CuCdGaS3 (Cm)

This crystal was modelled from CuCdGaS3 (Cm; itself a constructed crystal) by rearranging the Cu and Cd atoms into a pattern of space group P1.

How was it computed?
The geometry is from HSE06 (our DFT code, 420 eV cutoff) under symmetry constraints. Values from r2SCAN (our DFT code) and the machine-learned potential SevenNet-0 follow a separate relaxation.

Computing times, on virtual CPUs of a shared AMD EPYC server
Method | k-points | One run
HSE06 (our DFT code) | 5×5×5 | 5.4 min on 6 CPUs
r2SCAN (our DFT code) | 5×5×5 | 3.2 min on 1 CPU
TASK (VASP) | 5×5×5 | not given
r2SCAN+D3(BJ) (our DFT code) | 5×5×5 | 2 min on 1 CPU
HSE12 (our DFT code) | 3×3×3 | 1.7 min on 2 CPUs
SevenNet-0 | n/a | under 1 s on 1 CPU
One run is the wall time to compute the 12-atom cell from scratch, at fixed geometry with those k-points, plus any analysis of its bands, orbitals and charges, which differs between methods.

The formation energy's elemental references include the S8 molecule.

Where are the atoms?
The crystal is monoclinic (Cm). Its primitive cell in POSCAR format:
CuCdGaS3
1.0
6.4706 1.9273 -0.0287
4.076 -1.9273 5.0256
2.3989 -3.8684 -5.0633
S Cu Cd Ga
6 2 2 2
Direct
0.7019 0.973 0.8604
0.1891 0.4858 0.3559
0.3694 0.6382 0.8978
0.877 0.1082 0.3525
0.0367 0.3055 0.8978
0.5667 0.7979 0.3525
0.9999 0.9985 0.9811
0.6764 0.6751 0.9811
0.4987 0.5182 0.5087
0.1567 0.1762 0.5087
0.3295 0.3454 0.9773
0.8174 0.8576 0.4961

What does the calculation predict?
Property | HSE06 | r2SCAN | SevenNet-0
Band gap (eV) | 1.51 | 0.67 | n/a
Formation energy (eV/atom) | −0.714 | −0.721 | −0.569
Volume per atom (Å³) | 21.02 | 20.69 | 21.29
Bulk modulus (GPa) | n/a | n/a | 62

In HSE06 the gap is direct in this ordered cell. LDA in the program VASP disagrees on the band gap, giving 0.21 eV. The hybrid HSE12 in our DFT code disagrees on the band gap, giving 1.90 eV.

What is known of its stability?
At 0 K, PBEsol in our DFT code finds no imaginary vibration at the zone centre. In HSE06 another ordering, of space group Cm, lies 12 meV/atom lower.